Crystal record: Hf3Sc3Rh4In6 (Amm2)

This crystal was modelled from Hf3Rh2In3 (P-62m; itself a constructed crystal) by replacing 50% of the Hf by Sc in an ordered pattern.

Method
The geometry is from r2SCAN (VASP, 450 eV cutoff) under symmetry constraints. Values from PBEsol (VASP) and the machine-learned potential PET-OMat-S follow a separate relaxation.

Computing times, on virtual CPUs of a shared Intel Xeon server
Method | k-points | One run
r2SCAN (VASP) | 5×5×5 | not given
r2SCAN (GPAW) | 5×5×5 | 34 min on 8 CPUs
PBEsol (VASP) | 5×5×5 | not given
r2SCAN+rVV10 (VASP) | 5×5×5 | not given
OFR2 (VASP) | 5×5×5 | not given
PET-OMat-S | n/a | under 1 s on 1 CPU
One run is the wall time to compute the 16-atom cell from scratch, at fixed geometry with those k-points, plus any analysis of its bands, orbitals and charges, which differs between methods.

The density of states is a broadened average over interpolated bands, and can be 20% or more from the value at the Fermi level itself.

Structure
data_Hf3Sc3Rh4In6
_symmetry_space_group_name_H-M 'Amm2'
_symmetry_Int_Tables_number 38
_cell_length_a 6.586
_cell_length_b 12.861
_cell_length_c 7.422
_cell_angle_alpha 90
_cell_angle_beta 90
_cell_angle_gamma 90
loop_
_atom_site_label
_atom_site_fract_x
_atom_site_fract_y
_atom_site_fract_z
Rh1 0.2474 0.1666 0.5
In1 0.2463 0 0.2336
In2 0.2522 0.3831 0.3832
Sc1 0 0 0.5793
Hf1 0.5 0 0.5743
Hf2 0 0.2129 0.2118
Sc2 0.5 0.2103 0.2115

Stability
At 0 K, PET-OMat-S finds no imaginary vibration in a supercell of 32 atoms.

Properties
Formation energy (eV/atom): r2SCAN gives −0.713, PBEsol gives −0.648, PET-OMat-S gives −0.624
Volume per atom (Å³): r2SCAN gives 19.65, PBEsol gives 19.18, PET-OMat-S gives 20.00
Bulk modulus (GPa): PET-OMat-S gives 102
Density of states within 0.4 eV of E_F (states/eV per atom): r2SCAN gives 0.52, PBEsol gives 0.56

It has no band gap in r2SCAN.